Relaxed structures from a DFT study of a vacancy of W in free-standing monolayer WSe2 (2H) under 2% biaxial compression

They can include metastable forms and reference structures, such as a clean host or a free molecule. Learned potentials proposed many of the starting structures, and made any amorphous part.

A slab (Se72W35, charge -1, net moment 5 μB), relaxed in r2SCAN+rVV10:
107
Lattice="19.3992 0 0 -9.6996 16.8002 0 0 0 19" pbc="T T F"
Se 3.221 1.86 7.816
Se 6.465 1.863 7.809
Se 9.701 1.865 7.81
Se 12.936 1.863 7.814
Se 16.177 1.859 7.821
Se -1.609 4.674 7.795
Se 1.607 4.674 7.792
Se 4.846 4.666 7.809
Se 8.083 4.666 7.81
Se 11.319 4.666 7.812
Se 14.553 4.665 7.813
Se -3.232 7.466 7.812
Se -0.001 7.47 7.811
Se 3.232 7.466 7.809
Se 6.466 7.468 7.809
Se 9.7 7.469 7.811
Se 12.934 7.468 7.811
Se -4.85 10.268 7.811
Se -1.616 10.267 7.809
Se 1.616 10.267 7.809
Se 4.849 10.268 7.811
Se 8.081 10.272 7.812
Se 11.317 10.272 7.812
Se -6.457 13.071 7.794
Se -3.23 13.064 7.811
Se 0 13.065 7.809
Se 3.23 13.065 7.814
Se 6.455 13.071 7.797
Se 9.698 13.083 7.819
Se -4.847 15.855 7.792
Se -1.616 15.865 7.81
Se 1.618 15.865 7.812
Se 4.847 15.855 7.797
Se -0.001 1.804 7.887
Se -8.138 15.898 7.886
Se 8.137 15.9 7.891
W 9.699 -0.001 9.499
W -1.624 2.835 9.5
W 1.624 2.836 9.497
W 4.848 2.799 9.496
W 8.083 2.797 9.497
W 11.316 2.797 9.5
W 14.551 2.798 9.502
W -3.225 5.6 9.5
W 0 5.601 9.499
W 3.225 5.6 9.496
W 6.464 5.601 9.496
W 9.7 5.601 9.498
W 12.935 5.601 9.5
W -4.849 8.401 9.499
W -1.617 8.403 9.499
W 1.617 8.402 9.498
W 4.849 8.4 9.498
W 8.081 8.402 9.498
W 11.318 8.403 9.499
W -6.462 11.208 9.499
W -3.231 11.197 9.499
W 0 11.199 9.499
W 3.23 11.197 9.5
W 6.461 11.207 9.5
W 9.699 11.204 9.5
W -8.057 13.977 9.499
W -4.849 14 9.498
W -1.613 13.998 9.498
W 1.613 13.998 9.5
W 4.848 13.999 9.502
W 8.056 13.976 9.502
W -6.432 16.789 9.497
W -3.237 16.792 9.497
W 3.237 16.792 9.502
W 6.431 16.789 9.503
Se 0.002 1.804 11.111
Se -8.137 15.9 11.11
Se 8.136 15.898 11.115
Se 3.222 1.861 11.177
Se 6.464 1.864 11.184
Se 9.698 1.866 11.187
Se 12.934 1.864 11.189
Se 16.178 1.86 11.183
Se -1.607 4.675 11.205
Se 1.609 4.674 11.202
Se 4.846 4.665 11.184
Se 8.081 4.666 11.184
Se 11.317 4.666 11.186
Se 14.553 4.666 11.188
Se -3.232 7.467 11.188
Se 0 7.47 11.186
Se 3.232 7.465 11.186
Se 6.465 7.467 11.186
Se 9.7 7.469 11.186
Se 12.933 7.468 11.188
Se -4.85 10.268 11.187
Se -1.616 10.267 11.189
Se 1.615 10.266 11.189
Se 4.849 10.266 11.188
Se 8.081 10.27 11.187
Se 11.317 10.272 11.187
Se -6.455 13.072 11.204
Se -3.23 13.065 11.185
Se -0.001 13.065 11.19
Se 3.229 13.063 11.188
Se 6.454 13.069 11.206
Se 9.7 13.082 11.182
Se -4.847 15.856 11.202
Se -1.618 15.865 11.186
Se 1.616 15.865 11.189
Se 4.846 15.855 11.208

A slab (Se72W35, charge -1, net moment 1 μB), relaxed in HSE06:
107
Lattice="19.3288 0 0 -9.6644 16.7392 0 0 0 19" pbc="T T F"
Se -7.947 15.748 7.574
Se 11.285 10.202 7.743
Se -6.408 12.984 7.7
Se 6.407 12.996 7.737
Se 9.652 12.987 7.68
Se -4.806 15.81 7.732
Se 8.061 15.781 7.737
Se 3.131 1.873 7.829
Se 6.42 1.865 7.786
Se 9.668 1.862 7.791
Se 12.918 1.866 7.812
Se 4.805 4.641 7.809
Se 8.045 4.643 7.792
Se 11.286 4.641 7.799
Se 14.523 4.632 7.831
Se -3.21 7.429 7.813
Se -0.001 7.432 7.83
Se 3.209 7.435 7.807
Se 6.43 7.423 7.787
Se 9.663 7.422 7.776
Se 12.898 7.418 7.789
Se -4.816 10.209 7.764
Se -1.601 10.218 7.789
Se 1.608 10.222 7.793
Se 4.821 10.217 7.777
Se 8.036 10.207 7.753
Se -3.2 13.007 7.753
Se 0.007 13.016 7.779
Se 3.216 13.016 7.778
Se -1.602 15.811 7.773
Se 1.618 15.813 7.787
Se 4.847 15.819 7.783
Se 16.193 1.856 7.895
Se -1.594 4.645 7.876
Se 1.579 4.648 7.866
Se -0.02 1.663 8.155
W 11.276 13.929 9.325
W -6.437 11.151 9.424
W 6.439 11.155 9.446
W 9.666 11.152 9.407
W -4.828 13.944 9.407
W 8.056 13.926 9.363
W -6.464 16.679 9.393
W 4.807 2.773 9.485
W 8.044 2.782 9.472
W 11.28 2.783 9.484
W 14.514 2.78 9.525
W -3.223 5.599 9.526
W 3.22 5.595 9.509
W 6.434 5.57 9.48
W 9.663 5.572 9.472
W 12.892 5.572 9.491
W -4.833 8.373 9.474
W -1.612 8.382 9.499
W 1.612 8.381 9.498
W 4.831 8.371 9.476
W 8.051 8.362 9.455
W 11.276 8.362 9.452
W -3.221 11.16 9.454
W 0.001 11.165 9.474
W 3.223 11.159 9.468
W -1.61 13.947 9.454
W 1.611 13.948 9.467
W 4.832 13.948 9.452
W -3.22 16.735 9.453
W -0.001 16.736 9.468
W 3.223 16.736 9.48
W 6.446 16.686 9.51
W 1.573 2.836 9.599
W -1.577 2.851 9.626
W -0.004 5.609 9.557
Se -8.249 15.896 10.867
Se 9.679 13.048 11.05
Se 8.153 15.876 11.016
Se 9.664 7.444 11.144
Se 4.845 10.242 11.15
Se 8.068 10.24 11.12
Se 11.27 10.244 11.112
Se -4.847 10.251 11.138
Se -6.475 13.044 11.074
Se -3.241 13.028 11.125
Se 3.23 13.02 11.147
Se 6.479 13.039 11.114
Se -4.858 15.789 11.104
Se -1.62 15.803 11.144
Se 3.195 1.788 11.159
Se 6.431 1.842 11.154
Se 12.881 1.845 11.179
Se 16.121 1.82 11.22
Se 9.656 1.852 11.158
Se 4.831 4.633 11.174
Se 8.051 4.642 11.158
Se 11.268 4.646 11.165
Se 1.63 4.714 11.243
Se 14.49 4.652 11.198
Se 6.45 7.441 11.154
Se 12.876 7.45 11.156
Se -3.236 7.476 11.187
Se 0.001 7.489 11.206
Se 3.234 7.463 11.182
Se -1.62 10.257 11.162
Se 1.615 10.252 11.166
Se -0.005 13.028 11.152
Se 1.605 15.803 11.156
Se 4.816 15.781 11.167
Se -1.628 4.732 11.263
Se 0.007 2.06 11.426

A slab (Se72W35, charge -1, net moment 5 μB), relaxed in HSE06:
107
Lattice="19.3288 0 0 -9.6644 16.7392 0 0 0 19" pbc="T T F"
Se 3.212 1.854 7.822
Se 6.441 1.857 7.816
Se 9.665 1.859 7.815
Se 12.888 1.857 7.817
Se 16.117 1.854 7.822
Se 4.829 4.649 7.816
Se 8.053 4.649 7.816
Se 11.277 4.649 7.817
Se 14.5 4.65 7.817
Se -1.602 4.656 7.8
Se 1.602 4.656 7.8
Se -3.221 7.44 7.816
Se 0 7.443 7.816
Se 3.22 7.439 7.815
Se 6.443 7.44 7.815
Se 9.665 7.442 7.816
Se 12.887 7.441 7.815
Se -4.832 10.232 7.816
Se -1.61 10.23 7.814
Se 1.61 10.229 7.814
Se 4.831 10.23 7.815
Se 8.052 10.234 7.816
Se 11.276 10.234 7.816
Se -6.434 13.025 7.8
Se -3.219 13.018 7.816
Se 0 13.018 7.813
Se 3.218 13.017 7.816
Se 6.433 13.024 7.8
Se 9.664 13.032 7.822
Se -4.831 15.799 7.8
Se -1.611 15.808 7.815
Se 1.611 15.808 7.815
Se 4.831 15.798 7.8
Se 0 1.794 7.892
Se -8.111 15.843 7.891
Se 8.111 15.843 7.891
W 9.664 -0.001 9.5
W -1.62 2.821 9.5
W 1.62 2.822 9.5
W 4.831 2.789 9.5
W 8.054 2.788 9.5
W 11.276 2.788 9.5
W 14.498 2.789 9.5
W -3.213 5.581 9.5
W 0 5.581 9.5
W 3.213 5.58 9.5
W 6.441 5.581 9.5
W 9.665 5.58 9.5
W 12.888 5.581 9.5
W -4.832 8.371 9.5
W -1.612 8.373 9.5
W 1.611 8.372 9.5
W 4.832 8.37 9.5
W 8.052 8.372 9.5
W 11.277 8.372 9.5
W -6.439 11.168 9.5
W -3.219 11.158 9.5
W 0 11.159 9.5
W 3.219 11.157 9.5
W 6.438 11.167 9.5
W 9.664 11.163 9.5
W -8.032 13.927 9.5
W -4.831 13.949 9.5
W -1.608 13.948 9.5
W 1.607 13.948 9.5
W 4.83 13.949 9.5
W 8.03 13.926 9.5
W -6.411 16.732 9.5
W -3.225 16.732 9.5
W 3.225 16.731 9.5
W 6.411 16.732 9.5
Se 0 1.794 11.109
Se -8.111 15.844 11.109
Se 8.111 15.843 11.109
Se 3.212 1.855 11.178
Se 6.441 1.857 11.183
Se 9.665 1.859 11.185
Se 12.888 1.857 11.184
Se 16.117 1.854 11.178
Se 4.829 4.65 11.183
Se 8.053 4.649 11.183
Se 11.277 4.649 11.183
Se 14.5 4.65 11.184
Se -1.602 4.656 11.2
Se 1.602 4.656 11.2
Se -3.22 7.44 11.185
Se 0 7.443 11.184
Se 3.22 7.439 11.184
Se 6.443 7.44 11.184
Se 9.665 7.442 11.183
Se 12.887 7.441 11.185
Se -4.832 10.232 11.185
Se -1.61 10.23 11.186
Se 1.61 10.229 11.186
Se 4.831 10.23 11.184
Se 8.052 10.234 11.183
Se 11.276 10.234 11.184
Se -6.434 13.025 11.2
Se -3.219 13.018 11.183
Se 0 13.018 11.186
Se 3.218 13.017 11.183
Se 6.432 13.024 11.2
Se 9.663 13.032 11.178
Se -4.831 15.799 11.2
Se -1.611 15.808 11.185
Se 1.611 15.808 11.184
Se 4.831 15.798 11.2

A slab (Se72W35, charge -1, net moment 3 μB), relaxed in HSE06:
107
Lattice="19.3288 0 0 -9.6644 16.7392 0 0 0 19" pbc="T T F"
Se 0.06 1.93 7.739
Se 12.916 1.841 7.819
Se 16.178 1.795 7.847
Se 3.24 1.871 7.777
Se 6.457 1.86 7.798
Se 9.682 1.855 7.811
Se 8.068 4.648 7.806
Se 11.292 4.638 7.812
Se 14.518 4.625 7.807
Se -1.6 4.676 7.776
Se 1.629 4.708 7.763
Se 4.845 4.664 7.794
Se 6.45 7.443 7.808
Se 9.672 7.436 7.812
Se 12.892 7.431 7.809
Se -3.224 7.45 7.801
Se -0.001 7.466 7.792
Se 3.227 7.46 7.797
Se -4.846 10.242 7.809
Se -1.621 10.244 7.803
Se 1.604 10.242 7.806
Se 4.825 10.23 7.812
Se 8.05 10.227 7.82
Se 11.271 10.23 7.817
Se -6.472 13.044 7.802
Se -3.24 13.03 7.81
Se -0.01 13.025 7.81
Se 3.213 13.016 7.823
Se 6.426 13.007 7.831
Se 9.638 13.02 7.837
Se -4.856 15.811 7.789
Se -1.619 15.812 7.808
Se 1.61 15.803 7.818
Se 4.828 15.781 7.832
Se -8.18 15.884 7.881
Se 8.126 15.806 7.963
W 1.651 2.853 9.433
W 3.219 0.023 9.474
W 6.426 0.001 9.485
W -1.526 2.827 9.463
W 4.844 2.799 9.473
W 8.065 2.787 9.489
W 11.297 2.779 9.497
W 14.536 2.766 9.497
W -3.21 5.587 9.481
W 0.008 5.602 9.466
W 3.229 5.603 9.477
W 6.452 5.581 9.487
W 9.677 5.573 9.493
W 12.906 5.567 9.492
W -4.833 8.375 9.49
W -1.613 8.383 9.484
W 1.61 8.381 9.485
W 4.832 8.37 9.493
W 8.058 8.363 9.498
W 11.284 8.363 9.496
W 6.425 11.14 9.508
W 9.662 11.148 9.51
W -6.453 11.175 9.497
W -3.233 11.167 9.491
W -0.012 11.165 9.493
W 3.21 11.153 9.501
W 1.597 13.944 9.503
W 4.813 13.931 9.524
W 11.251 13.946 9.503
W -4.858 13.965 9.49
W -1.623 13.955 9.493
W 6.449 16.644 9.533
W -0.005 16.737 9.497
W 3.218 16.725 9.509
W 8.018 13.887 9.554
Se 0.045 1.798 11.03
Se 16.197 1.83 11.149
Se 3.213 1.881 11.144
Se -8.188 15.895 11.086
Se 6.442 1.863 11.167
Se 9.673 1.859 11.179
Se 12.916 1.853 11.184
Se 8.061 4.646 11.174
Se 11.293 4.642 11.177
Se 14.527 4.634 11.172
Se -1.586 4.667 11.16
Se 1.615 4.669 11.158
Se 4.835 4.654 11.164
Se -3.217 7.444 11.169
Se -0.001 7.448 11.165
Se 3.218 7.444 11.173
Se 6.444 7.433 11.177
Se 9.673 7.431 11.18
Se 12.898 7.43 11.177
Se -4.841 10.238 11.176
Se -1.623 10.235 11.176
Se 1.596 10.228 11.18
Se 4.817 10.214 11.189
Se 8.049 10.214 11.19
Se 11.282 10.221 11.185
Se -6.46 13.045 11.189
Se -3.242 13.031 11.173
Se -0.02 13.02 11.183
Se 3.196 13.004 11.196
Se 6.402 12.973 11.223
Se 9.666 13.003 11.205
Se -4.867 15.822 11.178
Se -1.63 15.815 11.175
Se 1.597 15.805 11.188
Se 4.808 15.784 11.215
Se 8.008 15.719 11.261

A slab (Se72W35, charge -2), relaxed in r2SCAN+rVV10:
107
Lattice="19.3992 0 0 -9.6996 16.8002 0 0 0 19" pbc="T T F"
Se 8.031 15.81 7.611
Se 16.168 1.873 7.705
Se -0.004 1.97 7.723
Se 6.467 13.042 7.743
Se 4.825 15.857 7.719
Se 6.43 1.847 7.821
Se 9.678 1.861 7.791
Se 12.917 1.865 7.753
Se 4.83 4.633 7.806
Se -1.616 4.714 7.76
Se 1.623 4.714 7.759
Se 8.068 4.654 7.8
Se 11.307 4.666 7.783
Se 14.547 4.675 7.766
Se -3.239 7.485 7.781
Se -0.003 7.497 7.776
Se 3.235 7.477 7.788
Se 6.462 7.454 7.792
Se 9.698 7.464 7.794
Se 12.929 7.473 7.793
Se -4.852 10.277 7.806
Se -1.622 10.279 7.796
Se 1.612 10.274 7.781
Se 4.849 10.263 7.774
Se 8.092 10.263 7.788
Se 11.321 10.275 7.811
Se -3.24 13.064 7.825
Se -0.011 13.067 7.79
Se 3.223 13.059 7.761
Se 9.744 13.085 7.801
Se -4.849 15.841 7.837
Se -1.628 15.859 7.812
Se 1.601 15.86 7.769
Se 3.148 1.784 7.902
Se -6.467 13.09 7.868
Se -8.23 15.953 8.116
W 14.554 2.783 9.427
W 17.755 2.812 9.389
W 4.85 13.999 9.422
W 8.083 14.009 9.408
W 3.229 16.795 9.438
W 6.491 16.779 9.358
W 4.824 2.783 9.513
W 8.067 2.787 9.49
W 11.313 2.794 9.463
W 1.522 2.904 9.485
W -3.236 5.616 9.458
W 0.015 5.636 9.458
W 3.231 5.619 9.481
W 6.45 5.59 9.485
W 9.694 5.593 9.478
W 12.932 5.594 9.467
W -4.849 8.4 9.484
W -1.62 8.41 9.476
W 1.614 8.415 9.473
W 4.85 8.409 9.474
W 8.078 8.394 9.478
W 11.313 8.397 9.487
W -6.454 11.187 9.51
W -3.228 11.192 9.501
W 0.004 11.204 9.48
W 3.234 11.203 9.463
W 6.46 11.192 9.462
W 9.69 11.206 9.489
W -4.818 13.998 9.548
W -1.608 13.99 9.5
W 1.62 13.998 9.463
W -3.226 16.786 9.518
W 0.007 16.793 9.479
W 11.302 13.965 9.579
W -6.435 16.659 9.59
Se 8.297 15.984 10.849
Se 16.202 1.832 11.086
Se 0.019 1.869 11.078
Se 12.951 1.856 11.131
Se -1.612 4.65 11.118
Se 14.559 4.64 11.135
Se 3.255 13.079 11.14
Se 6.474 13.09 11.119
Se 4.894 15.879 11.094
Se 3.142 1.844 11.158
Se 6.452 1.864 11.194
Se 9.706 1.863 11.164
Se 1.609 4.732 11.184
Se 4.829 4.662 11.179
Se 8.076 4.662 11.169
Se 11.32 4.655 11.156
Se -3.23 7.457 11.164
Se -0.004 7.482 11.163
Se 3.234 7.487 11.164
Se 6.459 7.464 11.166
Se 9.693 7.459 11.168
Se 12.933 7.452 11.165
Se -4.842 10.249 11.191
Se -1.603 10.262 11.176
Se 1.627 10.277 11.163
Se 4.85 10.279 11.159
Se 8.069 10.265 11.164
Se 11.304 10.261 11.181
Se -6.446 13.033 11.225
Se -3.201 13.043 11.208
Se 0.025 13.066 11.172
Se 9.65 13.076 11.194
Se -1.587 15.861 11.186
Se 1.643 15.865 11.151
Se -4.779 15.836 11.268
Se -7.954 15.773 11.389

A slab (Se72W35, charge -2, net moment 2 μB), relaxed in r2SCAN+rVV10:
107
Lattice="19.3992 0 0 -9.6996 16.8002 0 0 0 19" pbc="T T F"
Se 7.959 15.785 7.601
Se 6.422 13.024 7.726
Se 9.719 13.056 7.733
Se 4.8 15.85 7.743
Se 6.448 1.872 7.842
Se 9.7 1.867 7.818
Se 12.96 1.866 7.807
Se 8.079 4.659 7.825
Se 11.329 4.659 7.817
Se 14.581 4.654 7.824
Se -3.223 7.466 7.827
Se 0.002 7.46 7.845
Se 3.222 7.454 7.831
Se 6.459 7.45 7.814
Se 9.705 7.454 7.804
Se 12.947 7.454 7.811
Se 4.83 10.244 7.788
Se 8.077 10.249 7.775
Se -4.845 10.267 7.806
Se -1.621 10.264 7.816
Se 1.6 10.255 7.811
Se 11.331 10.255 7.786
Se 3.2 13.048 7.777
Se -6.453 13.07 7.788
Se -3.242 13.074 7.814
Se -0.018 13.064 7.805
Se -4.886 15.888 7.831
Se -1.635 15.872 7.818
Se 1.597 15.864 7.799
Se 3.191 1.872 7.901
Se 16.269 1.861 7.853
Se -1.585 4.672 7.862
Se 1.607 4.652 7.887
Se 4.835 4.656 7.852
Se -8.165 15.899 7.855
Se 0.025 1.704 8.098
W 9.699 11.199 9.448
W 4.83 13.988 9.435
W 8.06 13.964 9.368
W 11.311 14.004 9.44
W 6.463 16.698 9.41
W 8.089 2.796 9.515
W 11.333 2.789 9.499
W 14.582 2.78 9.502
W -3.226 5.613 9.524
W 3.235 5.619 9.544
W 6.468 5.598 9.518
W 9.707 5.595 9.501
W 12.95 5.59 9.504
W -4.848 8.405 9.502
W -1.617 8.412 9.519
W 1.617 8.41 9.52
W 4.847 8.401 9.501
W 8.085 8.398 9.484
W 11.322 8.396 9.487
W -6.466 11.205 9.483
W -3.237 11.204 9.5
W -0.007 11.204 9.501
W 3.225 11.195 9.482
W 6.451 11.189 9.457
W -4.86 14.006 9.501
W -1.622 14.001 9.502
W 1.607 13.994 9.483
W -3.238 16.796 9.519
W -0.004 16.796 9.5
W 3.226 16.787 9.479
W 3.225 -0.001 9.561
W 1.634 2.84 9.634
W 4.849 2.8 9.553
W -1.532 2.855 9.591
W 0.001 5.623 9.567
Se 8.243 15.928 10.898
Se 16.223 1.779 11.15
Se 8.085 10.284 11.149
Se 6.476 13.082 11.115
Se 9.674 13.098 11.102
Se 4.863 15.836 11.14
Se 12.959 1.845 11.179
Se 6.483 1.859 11.216
Se 9.717 1.86 11.191
Se 14.563 4.643 11.196
Se 4.861 4.679 11.227
Se 8.096 4.667 11.198
Se 11.328 4.658 11.186
Se -3.241 7.485 11.204
Se 0 7.505 11.226
Se 3.243 7.496 11.213
Se 6.477 7.48 11.187
Se 9.704 7.473 11.177
Se 12.932 7.465 11.184
Se -4.864 10.28 11.184
Se -1.624 10.284 11.197
Se 1.619 10.287 11.191
Se 4.855 10.282 11.171
Se 11.302 10.28 11.16
Se -6.504 13.087 11.17
Se -3.245 13.07 11.188
Se 0 13.072 11.186
Se 3.241 13.068 11.157
Se -8.151 15.918 11.152
Se -4.847 15.853 11.214
Se -1.614 15.862 11.196
Se 1.622 15.857 11.176
Se 3.25 1.854 11.267
Se -1.627 4.718 11.26
Se 1.631 4.728 11.276
Se 0.009 2.015 11.399

A slab (Se72W35, charge -2, net moment 4 μB), relaxed in r2SCAN+rVV10:
107
Lattice="19.3992 0 0 -9.6996 16.8002 0 0 0 19" pbc="T T F"
Se 0.004 1.882 7.846
Se 3.191 1.857 7.835
Se 6.451 1.859 7.818
Se 9.7 1.861 7.816
Se 12.95 1.858 7.817
Se 16.212 1.854 7.834
Se -1.612 4.689 7.814
Se 1.614 4.692 7.813
Se 4.839 4.659 7.818
Se 8.079 4.657 7.817
Se 11.322 4.657 7.817
Se 14.562 4.658 7.817
Se -3.231 7.475 7.813
Se 0 7.482 7.815
Se 3.231 7.475 7.813
Se 6.463 7.459 7.815
Se 9.7 7.458 7.816
Se 12.937 7.459 7.815
Se -4.849 10.266 7.813
Se -1.616 10.273 7.812
Se 1.614 10.273 7.812
Se 4.847 10.264 7.812
Se 8.08 10.259 7.812
Se 11.319 10.259 7.813
Se -6.456 13.059 7.79
Se -3.234 13.067 7.814
Se -0.001 13.069 7.811
Se 3.231 13.066 7.813
Se 6.452 13.055 7.79
Se 9.698 13.063 7.82
Se -4.868 15.855 7.799
Se -1.624 15.866 7.815
Se 1.622 15.865 7.814
Se 4.866 15.854 7.8
Se -8.171 15.873 7.879
Se 8.16 15.862 7.867
W -1.59 2.842 9.513
W 1.595 2.847 9.513
W 4.835 2.792 9.505
W 8.078 2.789 9.503
W 11.323 2.789 9.503
W 14.567 2.79 9.504
W -3.23 5.618 9.505
W 0.001 5.625 9.509
W 3.231 5.62 9.505
W 6.461 5.593 9.504
W 9.7 5.59 9.503
W 12.94 5.592 9.503
W -4.848 8.401 9.503
W -1.617 8.413 9.504
W 1.616 8.413 9.504
W 4.848 8.401 9.502
W 8.08 8.392 9.501
W 11.32 8.392 9.502
W -6.461 11.2 9.5
W -3.232 11.201 9.502
W -0.001 11.206 9.502
W 3.23 11.2 9.501
W 6.459 11.197 9.5
W 9.699 11.185 9.499
W -8.049 13.962 9.496
W -4.857 13.995 9.5
W -1.616 13.999 9.501
W 1.614 13.999 9.501
W 4.853 13.992 9.499
W 8.045 13.959 9.495
W -6.468 16.772 9.501
W -3.248 16.787 9.502
W 0 16.795 9.502
W 3.246 16.787 9.501
W 6.471 16.769 9.499
Se -8.181 15.882 11.106
Se 8.171 15.87 11.112
Se 16.207 1.847 11.176
Se 0.004 1.913 11.21
Se 3.195 1.852 11.178
Se 6.453 1.857 11.189
Se 9.7 1.86 11.189
Se 12.948 1.856 11.188
Se -1.615 4.694 11.203
Se 1.617 4.697 11.205
Se 4.841 4.66 11.192
Se 8.08 4.657 11.189
Se 11.321 4.657 11.188
Se 14.56 4.658 11.191
Se -3.232 7.477 11.195
Se 0 7.486 11.196
Se 3.232 7.478 11.195
Se 6.464 7.461 11.19
Se 9.7 7.459 11.188
Se 12.936 7.46 11.19
Se -4.85 10.268 11.19
Se -1.617 10.276 11.193
Se 1.615 10.275 11.193
Se 4.848 10.267 11.19
Se 8.081 10.261 11.188
Se 11.318 10.262 11.188
Se -6.459 13.062 11.207
Se -3.235 13.068 11.188
Se -0.001 13.07 11.192
Se 3.233 13.067 11.187
Se 6.456 13.059 11.205
Se 9.697 13.067 11.173
Se -4.869 15.853 11.202
Se -1.624 15.865 11.189
Se 1.623 15.865 11.188
Se 4.868 15.852 11.199

A slab (Se72W35, charge -2, net moment 2 μB), relaxed in HSE06:
107
Lattice="19.3288 0 0 -9.6644 16.7392 0 0 0 19" pbc="T T F"
Se 7.92 15.722 7.593
Se 6.396 12.975 7.725
Se 9.687 13.007 7.731
Se 4.782 15.793 7.744
Se 6.425 1.865 7.843
Se 9.666 1.861 7.82
Se 12.914 1.86 7.809
Se 8.051 4.643 7.827
Se 11.289 4.643 7.819
Se 14.529 4.637 7.828
Se -3.21 7.439 7.831
Se 0.003 7.432 7.848
Se 3.211 7.426 7.833
Se 6.436 7.423 7.816
Se 9.671 7.427 7.806
Se 12.901 7.427 7.814
Se -4.827 10.228 7.809
Se -1.615 10.226 7.819
Se 1.594 10.216 7.813
Se 4.812 10.205 7.789
Se 8.049 10.211 7.776
Se 11.292 10.217 7.788
Se -6.427 13.021 7.788
Se -3.229 13.026 7.815
Se -0.018 13.015 7.806
Se 3.188 12.999 7.777
Se -4.868 15.829 7.831
Se -1.628 15.814 7.819
Se 1.592 15.807 7.799
Se 3.179 1.866 7.905
Se 16.212 1.856 7.855
Se 1.601 4.634 7.892
Se 4.818 4.639 7.855
Se -1.578 4.656 7.866
Se -8.135 15.839 7.858
Se 0.025 1.69 8.12
W 9.665 11.158 9.445
W 4.812 13.937 9.431
W 8.031 13.91 9.36
W 11.272 13.951 9.435
W 6.435 16.639 9.41
W 8.06 2.786 9.513
W 11.293 2.78 9.497
W 14.53 2.77 9.501
W -3.214 5.592 9.525
W 3.224 5.599 9.544
W 6.446 5.578 9.516
W 9.673 5.575 9.499
W 12.904 5.569 9.503
W -4.83 8.375 9.502
W -1.61 8.381 9.519
W 1.612 8.379 9.519
W 4.83 8.371 9.499
W 8.057 8.367 9.481
W 11.282 8.365 9.485
W 6.428 11.147 9.453
W -6.442 11.164 9.482
W -3.225 11.163 9.499
W -0.006 11.163 9.499
W 3.214 11.154 9.479
W -1.616 13.95 9.499
W 1.601 13.942 9.48
W -4.841 13.954 9.498
W -3.225 16.735 9.515
W -0.003 16.735 9.497
W 3.214 16.726 9.476
W 3.219 -0.002 9.559
W -1.529 2.846 9.591
W 1.633 2.831 9.637
W 4.834 2.789 9.551
W 0.001 5.604 9.568
Se 8.22 15.875 10.874
Se 16.164 1.771 11.147
Se 8.056 10.247 11.142
Se 6.453 13.035 11.106
Se 9.638 13.053 11.092
Se 4.843 15.777 11.135
Se -8.123 15.864 11.134
Se 12.912 1.838 11.173
Se 6.461 1.851 11.209
Se 9.682 1.853 11.185
Se 11.287 4.641 11.181
Se 14.51 4.625 11.192
Se 4.845 4.662 11.221
Se 8.068 4.65 11.192
Se 9.669 7.446 11.171
Se 12.885 7.438 11.18
Se -3.229 7.458 11.2
Se 0.001 7.479 11.222
Se 3.233 7.469 11.208
Se 6.454 7.453 11.181
Se -4.846 10.243 11.179
Se -1.617 10.247 11.192
Se 1.614 10.25 11.185
Se 4.839 10.245 11.164
Se 11.261 10.243 11.154
Se -6.48 13.041 11.164
Se -3.232 13.023 11.182
Se 0.001 13.024 11.179
Se 3.23 13.02 11.151
Se -4.826 15.794 11.208
Se -1.608 15.805 11.189
Se 1.616 15.799 11.169
Se 3.243 1.845 11.263
Se -1.621 4.702 11.257
Se 1.627 4.713 11.273
Se 0.01 2.022 11.407
